Relaxed structures from a DFT study of As on Si's site next to interstitial Cl in Si (Fd-3m)

They can include metastable forms, forms that only their symmetry keeps from distorting, and reference structures, such as a clean host or a free molecule. Many lattices were held, and may come from another functional. Learned potentials proposed many of the starting structures, and made any amorphous part.

A supercell with the defect (1 As, 1 Cl and 63 Si atoms), relaxed in HSE06:
65
Lattice="10.8884 0 0 0 0 10.8885 0 -10.8885 0" pbc="T T T"
Si 0.675 -4.729 0.648
Si 6.089 -10.189 0.702
Si 3.393 -7.48 0.67
Si 8.844 -7.454 0.683
Si 6.144 -4.756 0.664
Si 3.399 -2.038 0.65
Si 0.673 -10.117 0.753
Si 8.638 -1.972 0.888
Si 4.733 -8.828 2.047
Si 2.029 -6.111 2.013
Si 7.484 -6.101 2.042
Si 4.764 -3.401 2.012
Si 10.189 -3.355 2.023
Si 2.025 -0.688 2.019
Si 10.184 -8.802 2.078
Si 7.338 -0.629 2.19
Si 3.403 -10.236 3.39
Si 8.827 -10.189 3.437
Si 0.699 -7.504 3.387
Si 6.127 -7.484 3.4
Si 3.414 -4.776 3.365
Si 8.862 -4.758 3.383
Si 0.682 -2.047 3.393
Si 6.078 -2.078 3.451
Si 10.201 -6.185 4.687
Si 2.068 -3.414 4.716
Si 4.783 -0.689 4.747
Si 2.051 -8.875 4.753
Si 7.48 -8.829 4.792
Si 4.774 -6.124 4.755
Si 7.515 -3.403 4.764
Si 10.215 -0.679 4.751
Si 0.714 -4.886 5.985
Si 0.67 -10.222 6.133
Si 6.14 -10.236 6.128
Si 3.426 -7.527 6.105
Si 8.858 -7.483 6.133
Si 6.164 -4.778 6.116
Si 3.467 -2.055 6.062
Si 8.88 -2.04 6.127
Si 10.24 -3.547 7.311
Si 2.085 -6.15 7.444
Si 2.142 -0.657 7.388
Si 4.777 -8.875 7.48
Si 10.222 -8.839 7.493
Si 7.517 -6.114 7.498
Si 4.81 -3.415 7.461
Si 7.511 -0.692 7.503
As 1.577 -2.885 7.953
Si 0.699 -7.47 8.827
Si 6.142 -7.503 8.831
Si 3.541 -4.884 8.818
Si 8.88 -4.729 8.849
Si 6.133 -2.048 8.845
Si 3.396 -10.221 8.861
Si 8.775 -10.119 8.855
Cl 10.681 -1.964 9.731
Si 2.034 -8.836 10.193
Si 7.45 -8.804 10.233
Si 4.84 -6.184 10.217
Si 10.222 -6.115 10.193
Si 2.214 -3.545 10.18
Si 7.505 -3.356 10.224
Si 4.777 -0.679 10.202
Si 9.799 -0.327 10.618

A supercell with the defect (1 As, 1 Cl and 63 Si atoms), relaxed in PBEsol:
65
Lattice="10.8884 0 0 0 0 10.8885 0 -10.8885 0" pbc="T T T"
Si 6.091 -10.186 0.702
Si 0.683 -10.124 0.742
Si 3.39 -7.475 0.675
Si 8.845 -7.452 0.681
Si 6.145 -4.756 0.664
Si 0.673 -4.726 0.652
Si 3.402 -2.033 0.653
Si 8.633 -1.974 0.892
Si 4.733 -8.826 2.047
Si 2.025 -6.106 2.017
Si 7.482 -6.1 2.043
Si 4.762 -3.402 2.01
Si 10.187 -3.352 2.022
Si 2.026 -0.69 2.021
Si 10.183 -8.81 2.066
Si 7.331 -0.623 2.196
Si 3.406 -10.239 3.39
Si 8.826 -10.186 3.434
Si 0.701 -7.513 3.381
Si 6.126 -7.483 3.4
Si 3.411 -4.772 3.369
Si 8.863 -4.757 3.382
Si 0.68 -2.047 3.393
Si 6.077 -2.089 3.451
Si 10.197 -6.192 4.679
Si 2.064 -3.407 4.722
Si 4.785 -0.693 4.747
Si 10.215 -0.676 4.747
Si 2.055 -8.877 4.753
Si 7.48 -8.827 4.792
Si 4.772 -6.121 4.756
Si 7.517 -3.404 4.766
Si 0.71 -4.889 5.98
Si 0.667 -10.216 6.131
Si 6.142 -10.239 6.125
Si 3.425 -7.524 6.105
Si 8.855 -7.478 6.135
Si 6.161 -4.776 6.118
Si 3.46 -2.046 6.07
Si 8.877 -2.035 6.124
Si 10.228 -3.545 7.306
Si 2.085 -6.143 7.445
Si 2.133 -0.638 7.399
Si 4.778 -8.877 7.475
Si 10.224 -8.832 7.489
Si 7.515 -6.11 7.501
Si 4.806 -3.411 7.464
Si 7.51 -0.693 7.503
As 1.584 -2.887 7.946
Si 8.786 -10.125 8.847
Si 0.7 -7.464 8.826
Si 6.147 -7.512 8.828
Si 3.547 -4.887 8.822
Si 6.133 -2.049 8.846
Si 3.399 -10.214 8.864
Si 8.877 -4.726 8.851
Cl 10.675 -2.02 9.735
Si 2.038 -8.829 10.192
Si 7.46 -8.811 10.233
Si 4.848 -6.192 10.221
Si 10.222 -6.113 10.192
Si 2.219 -3.544 10.192
Si 7.505 -3.353 10.226
Si 4.781 -0.678 10.202
Si 9.803 -0.334 10.615

A supercell with the defect (1 As, 1 Cl and 63 Si atoms), relaxed in RPBE:
65
Lattice="10.8884 0 0 0 0 10.8885 0 -10.8885 0" pbc="T T T"
Si 6.09 -10.187 0.701
Si 0.681 -10.116 0.75
Si 3.391 -7.478 0.673
Si 8.845 -7.454 0.682
Si 6.145 -4.756 0.665
Si 0.673 -4.731 0.654
Si 3.402 -2.036 0.654
Si 8.636 -1.976 0.888
Si 4.733 -8.828 2.048
Si 2.027 -6.111 2.016
Si 7.483 -6.101 2.043
Si 4.763 -3.402 2.012
Si 10.187 -3.356 2.024
Si 2.026 -0.689 2.021
Si 10.183 -8.805 2.074
Si 7.334 -0.625 2.192
Si 3.404 -10.237 3.39
Si 8.827 -10.188 3.435
Si 0.7 -7.508 3.386
Si 6.127 -7.484 3.399
Si 3.413 -4.776 3.367
Si 8.861 -4.757 3.383
Si 0.681 -2.047 3.393
Si 6.078 -2.085 3.45
Si 10.196 -6.189 4.683
Si 2.066 -3.411 4.718
Si 4.786 -0.688 4.746
Si 10.215 -0.678 4.749
Si 2.052 -8.876 4.753
Si 7.48 -8.828 4.792
Si 4.773 -6.124 4.756
Si 7.515 -3.404 4.766
Si 0.71 -4.888 5.98
Si 0.668 -10.218 6.131
Si 6.142 -10.237 6.127
Si 3.425 -7.526 6.105
Si 8.856 -7.482 6.134
Si 6.162 -4.778 6.117
Si 3.466 -2.049 6.063
Si 8.876 -2.037 6.125
Si 10.224 -3.55 7.305
Si 2.085 -6.147 7.444
Si 2.141 -0.64 7.39
Si 4.777 -8.876 7.478
Si 10.224 -8.836 7.491
Si 7.513 -6.114 7.5
Si 4.808 -3.413 7.462
Si 7.51 -0.693 7.504
As 1.587 -2.89 7.944
Si 8.779 -10.119 8.849
Si 0.7 -7.467 8.826
Si 6.143 -7.507 8.829
Si 3.546 -4.888 8.821
Si 6.133 -2.048 8.845
Si 3.398 -10.216 8.863
Si 8.875 -4.731 8.85
Cl 10.69 -1.978 9.723
Si 2.036 -8.833 10.192
Si 7.453 -8.807 10.233
Si 4.844 -6.189 10.222
Si 10.222 -6.115 10.193
Si 2.22 -3.55 10.196
Si 7.503 -3.356 10.225
Si 4.778 -0.68 10.202
Si 9.796 -0.318 10.623

A supercell with the defect (1 As, 1 Cl and 63 Si atoms), relaxed in r2SCAN:
65
Lattice="10.8884 0 0 0 0 10.8885 0 -10.8885 0" pbc="T T T"
Si 0.677 -4.723 0.646
Si 3.401 -2.033 0.648
Si 6.091 -10.183 0.702
Si 3.387 -7.484 0.674
Si 8.85 -7.45 0.678
Si 6.143 -4.758 0.664
Si 0.672 -10.121 0.754
Si 8.632 -1.968 0.896
Si 2.024 -6.107 2.014
Si 7.488 -6.1 2.04
Si 4.762 -3.401 2.012
Si 10.185 -3.358 2.022
Si 2.02 -0.697 2.018
Si 4.733 -8.828 2.051
Si 10.184 -8.802 2.075
Si 7.334 -0.62 2.194
Si 3.403 -10.243 3.387
Si 8.825 -10.183 3.437
Si 0.699 -7.506 3.385
Si 6.133 -7.485 3.395
Si 3.417 -4.78 3.366
Si 8.864 -4.758 3.385
Si 0.68 -2.055 3.393
Si 6.081 -2.081 3.448
Si 2.055 -8.876 4.748
Si 10.194 -6.193 4.689
Si 4.779 -6.128 4.749
Si 2.065 -3.423 4.716
Si 4.784 -0.699 4.745
Si 10.217 -0.676 4.747
Si 7.477 -8.829 4.796
Si 7.517 -3.401 4.766
Si 0.706 -4.89 5.988
Si 0.669 -10.22 6.133
Si 6.141 -10.243 6.126
Si 3.428 -7.523 6.1
Si 8.854 -7.484 6.142
Si 6.163 -4.78 6.111
Si 3.467 -2.063 6.062
Si 8.88 -2.033 6.127
Si 10.237 -3.539 7.309
Si 2.084 -6.152 7.444
Si 2.144 -0.653 7.384
Si 4.778 -8.876 7.472
Si 10.223 -8.839 7.498
Si 7.514 -6.107 7.503
Si 4.813 -3.422 7.463
Si 7.51 -0.697 7.508
As 1.576 -2.875 7.952
Si 0.702 -7.468 8.826
Si 6.143 -7.506 8.828
Si 3.54 -4.89 8.821
Si 6.135 -2.055 8.849
Si 3.395 -10.22 8.858
Si 8.774 -10.121 8.858
Si 8.881 -4.724 8.851
Cl 10.688 -1.944 9.725
Si 2.03 -8.839 10.193
Si 7.453 -8.802 10.232
Si 4.838 -6.193 10.222
Si 10.228 -6.108 10.188
Si 2.219 -3.539 10.179
Si 7.506 -3.358 10.231
Si 4.781 -0.675 10.199
Si 9.791 -0.319 10.626
